Relaxed structures from a DFT study of Mg on Al's site in Al7BN8 (Cm)

They can include metastable forms and reference structures, such as a clean host or a free molecule. Learned potentials proposed many of the starting structures, and made any amorphous part.

A periodic cell (Al41B6MgN48, charge +2, atomic moments summing to 0.7 μB), relaxed in r2SCAN:
96
Lattice="9.7657 0 0.0055 4.8829 -9.1373 0.0027 -0.0177 0 -10.5579" pbc="T T T"
Al 5.008 -9.08 -10.536
N 7.758 -9.116 -10.502
N 12.901 -6.051 -10.528
Al 4.995 -6.039 -10.53
Al 9.751 -6.031 -10.497
Al 9.9 -3.036 -10.538
Mg 9.64 -8.901 -10.394
Al 7.583 -1.494 -9.743
N 5.462 -7.553 -9.592
Al 7.302 -7.591 -9.603
Al 12.291 -7.539 -9.614
Al 2.486 -4.586 -9.635
Al 7.369 -4.499 -9.635
N 10.381 -4.539 -9.612
N 5.484 -4.434 -9.646
Al 2.425 -1.51 -9.646
N 10.327 -1.5 -9.608
N 10.436 -7.426 -9.531
Al 4.928 -4.564 -7.868
N 7.909 -7.728 -7.775
Al 4.926 -7.574 -7.835
Al 9.834 -7.559 -7.817
N 12.791 -7.477 -7.758
N 3.024 -4.699 -7.791
Al 9.831 -4.531 -7.845
N 7.906 -4.419 -7.791
N 7.86 -1.633 -7.84
Al 9.815 -1.517 -7.838
N 3.044 -1.435 -7.84
Al 4.841 -1.505 -7.538
N 5.695 -9.114 -7.006
N 10.405 -9.1 -6.964
Al 12.255 -9.122 -6.975
B 7.3 -9.048 -6.97
N 5.533 -6.062 -6.999
Al 7.368 -6.065 -6.968
N 10.581 -6.052 -6.975
B 12.206 -6.093 -6.975
Al 2.473 -3.076 -6.975
N 5.698 -3.03 -7.018
B 7.336 -3.043 -7.009
N 10.405 -3.02 -6.974
N 7.848 -9.132 -5.403
N 12.722 -6.104 -5.372
N 7.842 -3.045 -5.403
Al 4.848 -6.103 -5.299
Al 9.887 -6.064 -5.256
N 3.141 -3.047 -5.257
Al 9.742 -3.044 -5.263
Al 9.738 -9.113 -5.224
N 8.015 -6.107 -5.245
Al 5.016 -3.073 -5.221
Al 0.105 -0.007 -5.25
N 7.996 -0.013 -5.248
Al 7.317 -7.585 -4.382
N 5.501 -4.633 -4.392
Al 7.376 -4.615 -4.367
Al 2.48 -4.544 -4.368
Al 2.478 -1.56 -4.38
N 10.375 -1.552 -4.357
Al 12.266 -7.666 -4.332
N 5.45 -7.591 -4.35
N 10.375 -7.633 -4.321
N 10.365 -4.536 -4.337
N 5.493 -1.482 -4.337
Al 7.386 -1.499 -4.346
Al 9.676 -7.342 -2.693
Al 4.926 -7.663 -2.563
Al 4.927 -4.678 -2.643
Al 9.849 -4.552 -2.56
Al 4.921 -1.69 -2.602
Al 9.865 -1.536 -2.578
N 12.745 -7.818 -2.463
N 7.879 -7.517 -2.521
N 7.938 -4.749 -2.523
N 3.02 -4.489 -2.533
N 3.042 -1.666 -2.525
N 7.968 -1.454 -2.505
N 5.553 -3.21 -1.85
N 5.7 -6.134 -1.728
B 7.312 -6.077 -1.69
N 10.416 -6.091 -1.671
Al 12.262 -6.123 -1.673
B 2.454 -3.066 -1.724
Al 7.389 -3.112 -1.726
N 10.618 -3.051 -1.725
N 0.655 -0.022 -1.743
Al 2.471 -0.028 -1.711
B 7.522 -0.077 -1.577
N 5.961 -0.614 -1.29
Al 4.87 -3.078 -0.178
N 12.928 -9.059 -0.092
N 7.86 -6.072 -0.102
N 2.997 -3.024 -0.133
N 5.862 -1.376 -0.08
N 8.056 -3.066 -0.011

A periodic cell (Al104B15MgN120, charge -1), relaxed in r2SCAN:
240
Lattice="9.7746 -9.1373 5.2844 -9.7746 -9.1373 -5.2844 4.8652 -9.1373 -10.5552" pbc="T T T"
Al 0.056 -22.855 -13.138
Al 0.056 -19.79 -13.138
N -1.853 -19.686 -13.081
Al 0.039 -16.777 -13.116
Al -4.839 -16.739 -13.137
Al 0.052 -13.703 -13.139
N -1.834 -16.903 -12.928
N 0.81 -21.325 -12.291
N 0.654 -18.289 -12.263
N -4.24 -15.228 -12.266
N 0.809 -15.231 -12.29
B -2.426 -18.229 -12.247
Al -2.395 -15.245 -12.24
N 2.968 -21.316 -10.677
N 2.967 -15.23 -10.676
N -1.914 -12.183 -10.679
N -1.916 -18.288 -10.63
Al -0.019 -18.277 -10.55
Al -4.899 -15.228 -10.554
Al 4.866 -15.23 -10.552
Al -0.015 -12.185 -10.557
N 3.103 -24.347 -10.545
Al 0.117 -21.319 -10.535
N 3.126 -18.274 -10.531
N -1.763 -15.216 -10.508
Al 0.112 -15.23 -10.533
N 3.125 -12.186 -10.536
N 5.346 -25.914 -9.627
Al 2.481 -22.87 -9.643
N 5.482 -22.814 -9.635
N 0.607 -19.774 -9.632
Al 2.485 -19.765 -9.643
N 5.484 -19.821 -9.633
N 0.605 -16.777 -9.633
Al 2.484 -16.784 -9.644
N -4.279 -16.724 -9.631
Al -2.396 -16.717 -9.633
N 5.487 -16.726 -9.633
N -4.283 -13.728 -9.633
Al -2.403 -13.73 -9.635
N 0.605 -13.681 -9.636
Al 2.486 -13.674 -9.645
N 5.484 -13.735 -9.633
N 0.604 -10.688 -9.638
Al 2.487 -10.694 -9.646
N 5.488 -10.637 -9.635
Al 4.951 -22.862 -7.858
Al 0.068 -19.81 -7.856
Al 4.952 -19.788 -7.854
Al 9.832 -19.813 -7.854
Al 4.953 -16.764 -7.854
Al 0.067 -16.74 -7.856
Al 9.833 -16.741 -7.854
Al -4.82 -13.692 -7.856
Al 0.069 -13.716 -7.858
Al 4.954 -13.691 -7.854
Al -4.823 -10.668 -7.856
Al 4.96 -10.659 -7.855
Al 0.069 -10.647 -7.859
N 3.029 -22.968 -7.799
N 7.91 -22.728 -7.798
N 7.915 -19.925 -7.795
N 3.035 -19.673 -7.799
N 3.034 -16.877 -7.799
N -1.85 -16.624 -7.789
N 7.917 -16.63 -7.795
N -1.849 -13.826 -7.792
N 7.914 -13.836 -7.792
N 3.036 -13.58 -7.802
N -6.738 -10.803 -7.827
N 3.034 -10.783 -7.8
N -1.846 -10.536 -7.803
N 3.012 -7.481 -7.778
N 0.654 -21.321 -6.992
Al 2.495 -21.323 -6.982
N 5.697 -21.325 -7.012
B 7.328 -21.328 -6.995
N 10.417 -21.325 -6.99
N 0.817 -18.274 -7.014
B 2.449 -18.276 -6.996
N 5.537 -18.276 -6.99
Al 7.378 -18.277 -6.976
N 10.578 -18.277 -7.014
N -4.065 -15.226 -7.014
B -2.433 -15.226 -6.992
N 0.656 -15.227 -6.994
Al 2.497 -15.228 -6.982
N 5.7 -15.229 -7.011
B 7.332 -15.23 -6.993
N 10.418 -15.229 -6.992
B -7.317 -12.188 -7.006
N -4.23 -12.181 -6.994
Al -2.389 -12.177 -6.981
N 0.819 -12.18 -7.017
B 2.45 -12.178 -7.001
N 5.537 -12.178 -6.991
Al 7.379 -12.179 -6.98
N -4.051 -9.136 -7.023
B -2.432 -9.135 -7.003
N 0.655 -9.138 -6.991
Al 2.497 -9.136 -6.977
N 5.697 -9.131 -6.998
N 2.978 -18.274 -5.402
N 12.727 -18.289 -5.408
N -1.905 -15.227 -5.396
N 7.866 -15.231 -5.395
N -6.794 -12.209 -5.408
N 2.977 -12.178 -5.407
N -1.907 -9.133 -5.399
N 2.975 -6.089 -5.392
N 3.133 -21.323 -5.259
Al 5.01 -21.319 -5.252
Al 0.129 -18.272 -5.254
Al 4.878 -18.275 -5.272
N 8.022 -18.276 -5.253
Al 9.904 -18.272 -5.251
Al 14.635 -18.271 -5.268
Al -0.005 -15.228 -5.276
N 3.136 -15.228 -5.259
Al 5.013 -15.229 -5.252
Al 9.769 -15.234 -5.271
Al -4.896 -12.177 -5.278
N -1.746 -12.181 -5.258
Al 0.129 -12.179 -5.259
Al 4.878 -12.181 -5.276
N 8.016 -12.185 -5.25
N -6.589 -9.238 -5.32
Al -4.764 -9.15 -5.265
Al -0.009 -9.134 -5.277
N 3.132 -9.135 -5.25
Al 0.122 -6.093 -5.254
Al 5.011 -9.137 -5.248
N 0.609 -19.825 -4.361
Al 2.491 -19.833 -4.371
N 5.496 -19.772 -4.353
Al 7.377 -19.764 -4.363
Al -2.388 -16.785 -4.365
N 5.5 -16.778 -4.357
Al 7.381 -16.785 -4.363
N 0.613 -16.724 -4.357
Al 2.496 -16.718 -4.362
N 10.397 -16.727 -4.353
Al 12.299 -16.719 -4.361
N -4.272 -13.679 -4.362
Al -2.391 -13.67 -4.368
N 0.611 -13.727 -4.363
Al 2.493 -13.732 -4.379
N 5.5 -13.679 -4.359
Al 7.379 -13.676 -4.363
N 10.374 -13.731 -4.351
N -4.252 -10.693 -4.354
Al -2.384 -10.691 -4.365
Al -7.263 -10.632 -4.38
N 0.614 -10.632 -4.357
Al 2.496 -10.625 -4.365
Mg -7.26 -7.646 -4.357
N -4.296 -7.588 -4.354
Al -2.412 -7.58 -4.366
N 0.613 -7.639 -4.356
Al 2.494 -7.644 -4.363
N 0.609 -4.543 -4.356
Al 2.492 -4.536 -4.366
N 5.491 -10.689 -4.347
Al 7.373 -10.702 -4.349
Al 0.083 -16.758 -2.572
Al 9.853 -16.763 -2.578
Al 4.955 -16.743 -2.576
N 3.044 -13.799 -2.555
Al 0.076 -13.691 -2.581
Al 4.957 -13.715 -2.581
Al 9.841 -13.693 -2.572
Al 0.078 -10.67 -2.578
Al 4.955 -10.648 -2.572
Al 0.071 -7.602 -2.579
Al 4.957 -7.624 -2.571
Al 0.073 -4.581 -2.577
N -1.841 -16.877 -2.524
N 7.933 -16.875 -2.521
N 3.045 -16.63 -2.532
N -1.843 -13.576 -2.527
N 7.926 -13.581 -2.516
N -1.836 -10.785 -2.521
N 7.925 -10.788 -2.508
N 3.038 -10.526 -2.52
N 3.04 -7.737 -2.518
N -1.846 -7.491 -2.523
N -1.843 -4.696 -2.523
N 3.038 -4.452 -2.524
N 0.665 -18.276 -1.718
Al 2.512 -18.284 -1.704
Al -2.381 -15.226 -1.712
N 0.817 -15.217 -1.739
B 2.469 -15.189 -1.7
N 5.551 -15.229 -1.723
Al 7.387 -15.231 -1.701
N 10.586 -15.226 -1.726
B 12.217 -15.231 -1.707
B -2.426 -12.183 -1.72
N 0.665 -12.18 -1.715
Al 2.508 -12.176 -1.705
N 5.711 -12.182 -1.731
B 7.34 -12.184 -1.711
Al -2.378 -9.141 -1.702
N 0.826 -9.135 -1.734
B 2.457 -9.133 -1.716
N 5.547 -9.136 -1.71
Al 7.388 -9.137 -1.694
B -2.431 -6.093 -1.72
N 0.661 -6.092 -1.713
Al 2.503 -6.093 -1.699
Al -2.381 -3.048 -1.705
N 0.824 -3.048 -1.736
N 3.001 -15.123 -0.208
N 7.867 -12.186 -0.113
N 2.985 -9.132 -0.117
Al 0.123 -15.233 0.025
Al 4.863 -15.223 -0.011
N 8.019 -15.232 0.028
Al 0.002 -12.183 0.001
N 3.14 -12.16 0.023
Al 5.013 -12.186 0.025
Al 9.766 -12.185 0.007
Al 0.136 -9.135 0.024
Al 4.885 -9.138 0.006
N 8.026 -9.138 0.03
N 3.141 -6.096 0.026
Al 5.019 -6.091 0.028
Al 0.14 -3.045 0.024
Al 2.502 -13.67 0.892
N 5.503 -13.732 0.924
Al 7.379 -13.742 0.917
Al 2.499 -10.685 0.917
N 5.504 -10.637 0.923
Al 7.385 -10.629 0.917
Al 2.502 -7.582 0.917
N 5.505 -7.64 0.923
Al 2.501 -4.606 0.916
Al 9.852 -10.647 2.705
N 7.932 -10.541 2.758
B 7.346 -9.142 3.562

A periodic cell (Al104B15MgN120, charge +1), relaxed in r2SCAN:
240
Lattice="9.7746 -9.1373 5.2844 -9.7746 -9.1373 -5.2844 4.8652 -9.1373 -10.5552" pbc="T T T"
N -1.501 -15.994 -13.563
Al -4.825 -16.728 -13.14
Al 0.08 -13.651 -13.122
N -1.884 -19.684 -13.036
N 0.808 -21.3 -12.304
N 0.612 -18.196 -12.325
N -4.201 -15.22 -12.293
N 0.925 -15.152 -12.279
Al -2.369 -15 -12.294
B -2.577 -18.707 -12.066
N 2.973 -21.308 -10.69
N -1.932 -18.336 -10.721
N 3.013 -15.214 -10.665
N 3.14 -24.335 -10.572
Al -0.002 -18.266 -10.597
N 3.123 -18.267 -10.555
Al -4.88 -15.218 -10.574
N -1.735 -15.227 -10.58
Al 0.152 -15.209 -10.563
Al -0.006 -12.154 -10.558
N -1.903 -12.129 -10.638
Al 0.125 -21.322 -10.545
N 3.148 -12.172 -10.538
Al 2.488 -22.867 -9.661
N 0.599 -19.76 -9.667
Al 2.488 -19.754 -9.662
N 0.6 -16.774 -9.668
Al 2.495 -16.772 -9.666
N -4.268 -16.727 -9.66
Al -2.398 -16.708 -9.684
N -4.257 -13.725 -9.657
Al -2.374 -13.717 -9.656
Al 2.501 -13.661 -9.657
Al 2.479 -10.688 -9.664
N 5.507 -10.639 -9.653
N 5.312 -25.94 -9.642
N 5.515 -22.813 -9.643
N 5.502 -19.822 -9.644
N 5.505 -16.731 -9.644
N 0.616 -13.665 -9.648
N 5.511 -13.732 -9.641
N 0.612 -10.664 -9.639
Al 4.947 -22.835 -7.861
Al 0.083 -19.804 -7.876
Al 4.959 -19.765 -7.861
Al 9.846 -19.781 -7.858
Al 4.956 -16.758 -7.872
Al 0.072 -16.737 -7.886
Al -4.799 -13.686 -7.878
Al 0.076 -13.709 -7.875
Al 4.954 -13.705 -7.873
Al -4.808 -10.661 -7.869
Al 4.933 -10.712 -7.895
Al 0.073 -10.636 -7.869
N 3.042 -22.967 -7.817
N 7.931 -19.838 -7.8
N 3.036 -19.658 -7.821
N 3.037 -16.873 -7.823
N -1.843 -16.633 -7.838
N 7.923 -16.601 -7.805
N -1.84 -13.829 -7.814
N 7.935 -13.841 -7.817
N 3.04 -13.571 -7.811
N -6.722 -10.788 -7.848
N 3.038 -10.781 -7.816
N -1.839 -10.519 -7.805
N 3.042 -7.485 -7.778
N 7.928 -22.473 -7.682
N 0.672 -21.316 -7.019
Al 2.514 -21.316 -7.001
N 5.697 -21.285 -7.014
N 10.451 -21.275 -6.978
B 7.362 -21.232 -6.971
N 0.825 -18.268 -7.037
B 2.458 -18.275 -7.029
N 5.545 -18.252 -6.993
N 10.592 -18.251 -7.022
Al 7.387 -18.233 -6.976
N -4.054 -15.225 -7.037
B -2.429 -15.22 -7.022
N 0.66 -15.227 -7.017
Al 2.499 -15.227 -7.019
N 5.709 -15.227 -7.024
B 7.346 -15.239 -7.012
N 10.425 -15.216 -7.002
Al 7.379 -12.261 -6.974
B -7.298 -12.188 -7.022
N -4.217 -12.175 -7.01
Al -2.379 -12.172 -7.001
N 0.828 -12.175 -7.027
B 2.453 -12.178 -7.021
N 5.544 -12.196 -7
N 5.742 -9.199 -6.997
N -4.045 -9.13 -7.037
B -2.41 -9.136 -7.012
N 0.669 -9.13 -7.008
Al 2.499 -9.135 -6.99
N 2.993 -18.279 -5.428
N 12.723 -18.283 -5.424
N -1.903 -15.228 -5.423
N 7.868 -15.227 -5.405
N -6.768 -12.218 -5.416
N 2.99 -12.176 -5.417
N -1.856 -9.159 -5.425
N 2.996 -6.09 -5.403
N 3.152 -21.318 -5.277
Al 5.029 -21.302 -5.263
Al 0.129 -18.276 -5.283
Al 4.894 -18.266 -5.278
Al 9.912 -18.251 -5.257
N 8.029 -18.244 -5.25
Al -0.011 -15.231 -5.307
N 3.138 -15.228 -5.29
Al 5.019 -15.229 -5.271
Al 9.774 -15.228 -5.281
Al -4.873 -12.184 -5.295
N -1.745 -12.183 -5.273
Al 0.125 -12.177 -5.276
Al 4.886 -12.19 -5.281
N 8.016 -12.202 -5.255
N -6.546 -9.266 -5.348
Al -4.706 -9.14 -5.271
Al 0.026 -9.147 -5.292
N 3.136 -9.147 -5.26
Al 0.167 -6.081 -5.266
Al 4.994 -9.143 -5.227
Al 2.493 -16.74 -4.454
Al 2.486 -13.725 -4.451
N 0.63 -19.812 -4.379
Al 2.509 -19.834 -4.393
N 5.505 -19.755 -4.358
Al 7.387 -19.731 -4.354
Al -2.387 -16.779 -4.387
Al 7.382 -16.768 -4.358
N 0.62 -16.725 -4.383
N 10.414 -16.709 -4.357
Al 12.315 -16.706 -4.374
N -4.261 -13.683 -4.377
Al -2.388 -13.672 -4.393
N 0.614 -13.734 -4.382
Al 7.382 -13.694 -4.358
N 10.382 -13.726 -4.361
Al -7.255 -10.668 -4.421
N -4.255 -10.699 -4.357
Al -2.374 -10.69 -4.379
N 5.505 -10.695 -4.354
N 0.625 -10.645 -4.361
Al 2.499 -10.636 -4.365
Mg -7.376 -7.825 -4.372
N -4.094 -7.634 -4.406
Al -2.268 -7.596 -4.392
N 0.628 -7.643 -4.367
Al 2.507 -7.645 -4.373
N 0.643 -4.529 -4.37
Al 2.52 -4.528 -4.38
N 5.493 -16.759 -4.344
N 5.493 -13.687 -4.349
Al 7.38 -10.745 -4.32
Al -4.638 -7.474 -2.67
Al 0.059 -16.794 -2.612
Al 9.859 -16.751 -2.584
Al 4.978 -16.721 -2.56
N 3.015 -16.577 -2.571
N 3.012 -13.892 -2.567
Al -4.789 -13.708 -2.6
Al 0.051 -13.667 -2.611
Al 4.971 -13.732 -2.567
Al 9.851 -13.697 -2.58
Al 0.081 -10.663 -2.584
Al 4.96 -10.657 -2.57
Al -4.786 -10.619 -2.589
Al 0.11 -7.599 -2.579
Al 4.974 -7.626 -2.588
Al 0.127 -4.573 -2.585
N -1.836 -16.861 -2.544
N 7.932 -16.855 -2.517
N -1.846 -13.569 -2.546
N 7.923 -13.585 -2.518
N -1.841 -10.77 -2.528
N 7.937 -10.789 -2.516
N 3.049 -10.57 -2.525
N 3.06 -7.75 -2.532
N -1.794 -7.476 -2.523
N -1.768 -4.664 -2.508
N 3.061 -4.442 -2.535
B 2.337 -15.239 -2.214
N 0.875 -15.232 -1.801
N 0.672 -18.274 -1.729
Al 2.51 -18.301 -1.724
Al -2.381 -15.217 -1.725
Al 7.384 -15.223 -1.677
N 10.614 -15.222 -1.739
B 12.235 -15.232 -1.715
B -2.423 -12.162 -1.728
N 0.66 -12.188 -1.725
Al 2.493 -12.205 -1.69
N 5.708 -12.19 -1.735
B 7.356 -12.194 -1.709
Al -2.378 -9.107 -1.727
N 0.846 -9.141 -1.741
B 2.469 -9.143 -1.717
N 5.558 -9.139 -1.728
Al 7.396 -9.133 -1.714
N 0.699 -6.088 -1.719
Al 2.533 -6.094 -1.715
B -2.361 -6.035 -1.704
Al -2.353 -3.025 -1.711
N 0.855 -3.037 -1.748
N 5.511 -15.217 -1.643
N 7.903 -12.167 -0.137
N 3.003 -9.141 -0.137
Al 0.155 -15.228 0.021
N 8.075 -15.207 0.022
Al 0.009 -12.179 -0.001
N 3.161 -12.215 0.025
Al 5.053 -12.187 0.037
Al 9.796 -12.173 -0.014
Al 0.141 -9.137 0.012
Al 4.901 -9.135 -0.008
N 8.032 -9.128 0.01
Al 0.035 -6.091 -0.004
N 3.161 -6.104 0.01
Al 5.032 -6.091 0.008
Al 0.155 -3.056 0.004
Al 5.01 -15.223 0.153
N 3.283 -15.24 0.831
Al 7.467 -13.712 0.935
Al 2.524 -10.679 0.909
N 5.519 -10.623 0.914
Al 7.401 -10.623 0.903
Al 2.518 -7.588 0.902
N 5.512 -7.635 0.911
Al 2.522 -4.618 0.894
N 5.618 -13.67 0.968
Al 2.52 -13.587 1.093
Al 9.866 -10.652 2.683
N 7.952 -10.521 2.743
Al 4.974 -7.59 2.689
B 7.345 -9.137 3.553
Al 9.74 -9.159 5.259

A periodic cell (Al104B15MgN120, charge +3), relaxed in r2SCAN:
240
Lattice="9.7746 -9.1373 5.2844 -9.7746 -9.1373 -5.2844 4.8652 -9.1373 -10.5552" pbc="T T T"
N -1.4 -15.812 -13.586
Al 0.079 -19.783 -13.136
Al -4.846 -16.731 -13.135
Al 0.093 -13.588 -13.081
N -1.884 -19.668 -13.036
N 0.805 -21.311 -12.291
N 0.618 -18.23 -12.298
N -4.199 -15.224 -12.295
N 0.853 -15.141 -12.271
Al -2.409 -14.912 -12.201
B -2.583 -18.714 -12.05
N 2.97 -21.321 -10.679
N -1.941 -18.332 -10.714
N 2.971 -15.214 -10.684
N 3.133 -24.34 -10.56
Al -0.014 -18.278 -10.572
Al -4.901 -15.222 -10.56
N -1.751 -15.222 -10.55
N -1.914 -12.127 -10.628
Al 0.112 -21.326 -10.537
N 3.118 -18.276 -10.54
Al 0.128 -15.208 -10.522
N 3.143 -12.161 -10.528
Al -0.013 -12.138 -10.536
Al 2.466 -22.871 -9.655
N 0.59 -19.768 -9.654
N 0.587 -16.777 -9.662
Al 2.482 -16.784 -9.656
N -4.283 -16.726 -9.658
Al -2.416 -16.713 -9.663
N -4.269 -13.727 -9.656
Al 2.488 -13.648 -9.651
Al 2.474 -10.675 -9.654
N 5.375 -25.907 -9.632
N 5.53 -22.832 -9.633
Al 2.478 -19.765 -9.65
N 5.497 -19.83 -9.637
N 5.484 -16.729 -9.644
Al -2.39 -13.706 -9.616
N 0.603 -13.658 -9.642
N 5.49 -13.728 -9.643
N 0.607 -10.654 -9.627
N 5.509 -10.621 -9.648
Al 4.92 -22.834 -7.851
Al 0.069 -19.807 -7.865
Al 4.943 -19.765 -7.856
Al 4.944 -16.755 -7.868
Al 0.061 -16.739 -7.873
Al 9.828 -16.721 -7.863
Al -4.816 -13.692 -7.873
Al 0.07 -13.707 -7.861
Al 4.943 -13.701 -7.87
Al -4.817 -10.672 -7.874
Al 4.927 -10.707 -7.892
Al 0.066 -10.636 -7.86
N 3.031 -22.968 -7.812
N 7.92 -19.837 -7.791
Al 9.838 -19.755 -7.846
N 3.024 -19.667 -7.816
N 3.025 -16.873 -7.82
N -1.855 -16.634 -7.832
N 7.912 -16.6 -7.805
N -1.846 -13.829 -7.801
N 7.922 -13.838 -7.816
N 3.03 -13.57 -7.812
N -6.733 -10.788 -7.842
N 3.036 -10.776 -7.811
N -1.847 -10.521 -7.8
N 3.038 -7.485 -7.785
N 7.937 -22.448 -7.655
N 0.651 -21.319 -7.005
Al 2.493 -21.314 -6.992
N 5.688 -21.29 -7.009
N 10.453 -21.242 -6.957
N 0.813 -18.271 -7.034
B 2.444 -18.277 -7.024
N 5.533 -18.255 -6.997
Al 7.373 -18.222 -6.972
N 10.589 -18.239 -7.013
N -4.066 -15.228 -7.035
B -2.44 -15.225 -7.013
N 0.652 -15.228 -7.014
Al 2.491 -15.226 -7.016
N 5.7 -15.222 -7.025
B 7.331 -15.234 -7.009
N 10.416 -15.215 -6.994
Al 7.37 -12.261 -6.972
B -7.31 -12.188 -7.022
N -4.227 -12.18 -7.008
Al -2.387 -12.173 -6.99
N 0.822 -12.174 -7.023
B 2.445 -12.176 -7.018
N 5.538 -12.188 -7
N 5.744 -9.184 -6.997
N -4.049 -9.136 -7.043
B -2.412 -9.144 -7.019
N 0.662 -9.13 -7.003
Al 2.489 -9.137 -6.989
B 7.353 -21.199 -6.937
N 2.979 -18.284 -5.427
N 12.731 -18.269 -5.409
N -1.91 -15.233 -5.418
N 7.855 -15.224 -5.405
N -6.78 -12.214 -5.417
N 2.983 -12.171 -5.419
N -1.864 -9.174 -5.424
N 2.978 -6.09 -5.408
N 3.132 -21.324 -5.272
Al 5.006 -21.303 -5.255
Al 0.117 -18.275 -5.28
Al 4.88 -18.268 -5.284
N 8.02 -18.25 -5.25
Al 9.899 -18.249 -5.252
Al -0.019 -15.231 -5.303
N 3.132 -15.227 -5.289
Al 5.012 -15.229 -5.275
Al 9.758 -15.226 -5.279
Al -4.88 -12.197 -5.292
N -1.748 -12.192 -5.267
Al 0.12 -12.181 -5.273
Al 4.876 -12.187 -5.283
N 8.005 -12.195 -5.253
N -6.53 -9.248 -5.339
Al -4.685 -9.179 -5.286
Al 0.021 -9.16 -5.291
N 3.121 -9.142 -5.259
Al 0.145 -6.081 -5.27
Al 4.978 -9.14 -5.224
Al 2.483 -16.739 -4.46
Al 2.479 -13.722 -4.458
N 0.612 -19.814 -4.374
Al 2.493 -19.836 -4.391
N 5.492 -19.757 -4.361
Al -2.397 -16.779 -4.38
N 5.488 -16.764 -4.355
Al 7.377 -16.771 -4.367
N 0.613 -16.726 -4.378
N 10.4 -16.707 -4.354
Al 12.284 -16.706 -4.37
N -4.27 -13.689 -4.371
Al -2.397 -13.68 -4.388
N 0.611 -13.734 -4.376
N 5.486 -13.685 -4.357
Al 7.373 -13.691 -4.365
N 10.368 -13.728 -4.354
Al -7.256 -10.674 -4.419
Al -2.372 -10.709 -4.37
N 5.493 -10.692 -4.355
N 0.62 -10.649 -4.356
Al 2.491 -10.636 -4.365
Mg -7.356 -7.861 -4.354
N -4.09 -7.667 -4.401
Al -2.242 -7.626 -4.402
N 0.59 -7.641 -4.362
Al 2.482 -7.645 -4.372
N 0.61 -4.536 -4.365
Al 2.496 -4.53 -4.376
Al 7.372 -19.725 -4.343
N -4.257 -10.712 -4.348
Al 7.366 -10.747 -4.311
Al 0.053 -16.795 -2.611
Al 9.852 -16.757 -2.584
Al 4.974 -16.738 -2.584
N 3.015 -16.575 -2.562
N 3.011 -13.891 -2.563
Al -4.801 -13.714 -2.596
Al 0.044 -13.666 -2.611
Al 4.961 -13.729 -2.586
Al 9.839 -13.694 -2.578
Al 0.08 -10.671 -2.581
Al 4.948 -10.651 -2.574
Al 0.093 -7.604 -2.569
Al 4.955 -7.624 -2.583
Al -4.487 -7.537 -2.643
Al 0.111 -4.568 -2.578
N -1.84 -16.862 -2.534
N 7.927 -16.864 -2.521
N -1.85 -13.575 -2.537
N 7.91 -13.582 -2.519
N -1.842 -10.783 -2.521
N 7.921 -10.796 -2.506
N 3.038 -10.565 -2.52
N 3.037 -7.751 -2.537
N -1.844 -7.473 -2.513
N -1.806 -4.668 -2.504
N 3.041 -4.444 -2.535
B 2.335 -15.235 -2.227
N 0.881 -15.231 -1.79
N 0.674 -18.267 -1.718
Al 2.508 -18.302 -1.726
Al -2.393 -15.22 -1.72
N 5.517 -15.226 -1.676
Al 7.399 -15.228 -1.71
N 10.596 -15.224 -1.737
B 12.219 -15.23 -1.714
B -2.428 -12.182 -1.721
N 0.657 -12.194 -1.715
Al 2.485 -12.201 -1.699
N 5.692 -12.195 -1.736
B 7.337 -12.193 -1.715
Al -2.365 -9.147 -1.705
N 0.827 -9.144 -1.739
B 2.456 -9.139 -1.72
N 5.543 -9.139 -1.727
Al 7.382 -9.134 -1.706
N 0.672 -6.089 -1.721
Al 2.514 -6.096 -1.714
B -2.355 -6.04 -1.709
Al -2.351 -3.002 -1.695
N 0.84 -3.034 -1.744
N 7.861 -12.177 -0.121
N 2.99 -9.135 -0.136
Al 0.126 -15.224 0.009
N 8.03 -15.212 0.02
Al -0.001 -12.179 -0.001
N 3.154 -12.204 0.026
Al 5.037 -12.164 0.023
Al 9.776 -12.173 -0.004
Al 0.136 -9.141 0.02
Al 4.89 -9.126 -0.007
N 8.02 -9.13 0.014
Al 0.018 -6.09 -0.003
N 3.144 -6.102 0.008
Al 5.018 -6.095 0.01
Al 0.149 -3.044 0.011
Al 5.159 -15.268 0.095
Al 7.466 -13.716 0.944
Al 2.514 -10.65 0.913
N 5.502 -10.623 0.923
Al 7.387 -10.611 0.916
Al 2.502 -7.579 0.906
N 5.502 -7.636 0.916
Al 2.506 -4.62 0.896
N 5.552 -13.69 0.968
N 3.466 -15.168 1.094
Al 2.487 -13.476 1.142
Al 9.861 -10.644 2.69
N 7.947 -10.511 2.751
B 7.342 -9.12 3.559
Al 9.744 -9.141 5.267
